Relaxed structures from a DFT study of the etch step *OH + *OH → *O + H2O(g) (H2O forming from OH and a neighbouring OH; once the site has reacted with 2 HCl) on bare wurtzite ZnO(10-10)

They can include metastable forms and reference structures, such as a clean host or a free molecule. Learned potentials proposed many of the starting structures, and made any amorphous part.

A slab (Cl2O63Zn64), relaxed in r2SCAN+rVV10 with the first 64 atoms held:
129
Lattice="12.9027 0 0 0 10.3924 0 0 0 25" pbc="T T F"
O 1.61 1.97 6
O 4.84 1.97 6
O 8.06 1.97 6
O 11.29 1.97 6
O 1.61 7.17 6
O 4.84 7.17 6
O 8.06 7.17 6
O 11.29 7.17 6
Zn 1.61 0.16 6.34
Zn 4.83 0.16 6.34
Zn 8.06 0.16 6.34
Zn 11.28 0.16 6.34
Zn 1.61 5.36 6.34
Zn 4.83 5.36 6.34
Zn 8.06 5.36 6.34
Zn 11.28 5.36 6.34
Zn 3.22 2.58 6.82
Zn 6.45 2.58 6.82
Zn 9.68 2.58 6.82
Zn 12.9 2.58 6.82
Zn 3.22 7.77 6.82
Zn 6.45 7.77 6.82
Zn 9.68 7.77 6.82
Zn 12.9 7.77 6.82
O 3.22 4.54 6.96
O 6.45 4.54 6.96
O 9.67 4.54 6.96
O 12.9 4.54 6.96
O 3.22 9.74 6.96
O 6.45 9.74 6.96
O 9.67 9.74 6.96
O 12.9 9.74 6.96
O 0 1.94 8.77
O 3.23 1.94 8.77
O 6.45 1.94 8.77
O 9.68 1.94 8.77
O 0 7.14 8.77
O 3.23 7.14 8.77
O 6.45 7.14 8.77
O 9.68 7.14 8.77
Zn 0 5.18 8.88
Zn 3.22 5.18 8.88
Zn 6.45 5.18 8.88
Zn 9.68 5.18 8.88
Zn 0 10.38 8.88
Zn 3.22 10.38 8.88
Zn 6.45 10.38 8.88
Zn 9.68 10.38 8.88
Zn 1.62 2.56 9.68
Zn 4.84 2.56 9.68
Zn 8.07 2.56 9.68
Zn 11.29 2.56 9.68
Zn 1.62 7.75 9.68
Zn 4.84 7.75 9.68
Zn 8.07 7.75 9.68
Zn 11.29 7.75 9.68
O 1.61 4.53 9.76
O 4.84 4.53 9.76
O 8.06 4.53 9.76
O 11.29 4.53 9.76
O 1.61 9.73 9.76
O 4.84 9.73 9.76
O 8.06 9.73 9.76
O 11.29 9.73 9.76
O 1.628 7.112 11.547
O 11.27 7.118 11.539
O 4.841 1.93 11.566
O 1.621 1.954 11.561
O 8.076 1.954 11.567
O 11.277 1.957 11.575
Zn 1.623 5.149 11.644
Zn 4.831 5.172 11.645
Zn 8.06 5.163 11.641
Zn 11.301 5.164 11.629
O 4.807 7.147 11.594
O 8.081 7.136 11.599
Zn 4.838 10.341 11.648
Zn 1.653 10.372 11.62
Zn 8.045 10.368 11.622
Zn 11.273 10.373 11.621
Zn 0.001 7.773 12.405
O 0.006 9.733 12.439
Zn -0.001 2.58 12.457
Zn 3.235 2.578 12.464
Zn 6.45 2.57 12.456
Zn 9.68 2.607 12.48
O 6.452 4.535 12.548
Zn 9.718 7.746 12.517
Zn 3.174 7.766 12.546
Zn 6.441 7.788 12.453
O 9.663 9.704 12.49
O 3.228 4.541 12.572
O 12.892 4.54 12.572
O 9.696 4.58 12.602
O 3.231 9.728 12.552
O 6.459 9.747 12.564
O 12.816 7.181 14.241
O 0.098 1.864 14.303
O 9.571 1.881 14.329
Zn 0.16 10.246 14.332
O 3.228 1.919 14.365
O 6.466 1.943 14.376
Zn 0.096 5.277 14.421
O 6.414 7.138 14.368
Zn 9.527 10.261 14.375
Zn 3.234 5.192 14.525
Zn 6.412 5.175 14.485
Zn 9.64 5.267 14.462
O 3.121 7.151 14.468
O 9.804 7.223 14.497
Zn 3.226 10.33 14.511
Zn 6.451 10.36 14.523
Zn 4.833 2.73 14.988
Zn 1.622 2.759 14.986
Zn 8.058 2.817 14.99
Zn 4.775 7.94 15.008
Zn 8.056 7.858 15.022
Zn 11.296 1.814 15.127
O 11.292 10.082 15.185
O 4.834 4.543 15.331
O 1.603 4.569 15.313
O 8.063 4.635 15.302
O 1.645 9.682 15.297
O 4.847 9.755 15.332
Zn 1.461 7.806 15.377
Zn 11.414 8.102 15.353
O 8.033 9.679 15.354
Cl 11.299 4.21 15.803
Cl 12.763 7.526 17.154

A slab (Cl2O63Zn64), relaxed in r2SCAN+rVV10 with the first 64 atoms held:
129
Lattice="12.9027 0 0 0 10.3924 0 0 0 25" pbc="T T F"
O 1.611 1.972 6
O 4.837 1.972 6
O 8.062 1.972 6
O 11.288 1.972 6
O 1.611 7.168 6
O 4.837 7.168 6
O 8.062 7.168 6
O 11.288 7.168 6
Zn 1.607 0.163 6.344
Zn 4.833 0.163 6.344
Zn 8.059 0.163 6.344
Zn 11.284 0.163 6.344
Zn 1.607 5.359 6.344
Zn 4.833 5.359 6.344
Zn 8.059 5.359 6.344
Zn 11.284 5.359 6.344
Zn 3.224 2.578 6.815
Zn 6.45 2.578 6.815
Zn 9.675 2.578 6.815
Zn 12.901 2.578 6.815
Zn 3.224 7.774 6.815
Zn 6.45 7.774 6.815
Zn 9.675 7.774 6.815
Zn 12.901 7.774 6.815
O 3.22 4.541 6.964
O 6.446 4.541 6.964
O 9.671 4.541 6.964
O 12.897 4.541 6.964
O 3.22 9.737 6.964
O 6.446 9.737 6.964
O 9.671 9.737 6.964
O 12.897 9.737 6.964
O 0.003 1.941 8.765
O 3.228 1.941 8.765
O 6.454 1.941 8.765
O 9.68 1.941 8.765
O 0.003 7.137 8.765
O 3.228 7.137 8.765
O 6.454 7.137 8.765
O 9.68 7.137 8.765
Zn -0.001 5.179 8.878
Zn 3.225 5.179 8.878
Zn 6.45 5.179 8.878
Zn 9.676 5.179 8.878
Zn -0.001 10.376 8.878
Zn 3.225 10.376 8.878
Zn 6.45 10.376 8.878
Zn 9.676 10.376 8.878
Zn 1.616 2.556 9.675
Zn 4.841 2.556 9.675
Zn 8.067 2.556 9.675
Zn 11.293 2.556 9.675
Zn 1.616 7.752 9.675
Zn 4.841 7.752 9.675
Zn 8.067 7.752 9.675
Zn 11.293 7.752 9.675
O 1.612 4.53 9.758
O 4.838 4.53 9.758
O 8.064 4.53 9.758
O 11.289 4.53 9.758
O 1.612 9.726 9.758
O 4.838 9.726 9.758
O 8.064 9.726 9.758
O 11.289 9.726 9.758
O 11.292 7.116 11.54
O 4.84 1.929 11.562
O 1.609 1.952 11.559
O 8.071 1.952 11.559
O 11.292 1.956 11.571
Zn 1.613 5.155 11.642
Zn 4.839 5.161 11.641
Zn 8.065 5.154 11.642
Zn 11.29 5.159 11.626
O 1.603 7.125 11.57
O 4.84 7.137 11.57
O 8.076 7.124 11.568
Zn 4.839 10.344 11.647
Zn 1.637 10.37 11.618
Zn 8.041 10.37 11.618
Zn 11.291 10.37 11.624
Zn 3.228 2.57 12.455
Zn 6.452 2.57 12.455
Zn 9.683 2.599 12.468
Zn 12.9 2.6 12.468
O 3.225 4.532 12.548
O 6.453 4.532 12.549
Zn 3.215 7.779 12.455
Zn 6.466 7.779 12.457
Zn 9.706 7.751 12.473
Zn 12.875 7.751 12.476
O 0.013 9.71 12.466
O 9.666 9.711 12.465
O 9.695 4.566 12.598
O 12.885 4.567 12.599
O 3.224 9.74 12.558
O 6.454 9.739 12.558
O 0.112 1.874 14.307
O 9.568 1.873 14.307
O 3.215 1.937 14.37
O 6.465 1.936 14.37
O 3.23 7.129 14.365
O 6.452 7.13 14.367
O 9.78 7.207 14.384
O 12.8 7.209 14.392
Zn 0.155 10.261 14.354
Zn 9.525 10.26 14.354
Zn 3.256 5.169 14.491
Zn 6.424 5.169 14.492
Zn 0.044 5.272 14.468
Zn 9.634 5.271 14.468
Zn 3.222 10.359 14.518
Zn 6.457 10.358 14.518
Zn 4.84 2.719 14.993
Zn 1.615 2.803 14.989
Zn 8.065 2.8 14.99
Zn 1.586 7.848 15.046
Zn 4.841 7.959 14.991
Zn 11.291 1.818 15.13
Zn 8.097 7.847 15.052
O 11.292 10.117 15.162
O 4.839 4.533 15.325
O 1.612 4.617 15.303
O 8.067 4.614 15.303
O 1.645 9.676 15.337
O 8.035 9.675 15.337
O 4.84 9.768 15.326
Zn 11.288 8.133 15.448
Cl 11.292 4.169 15.801
Cl 11.232 7.364 17.469
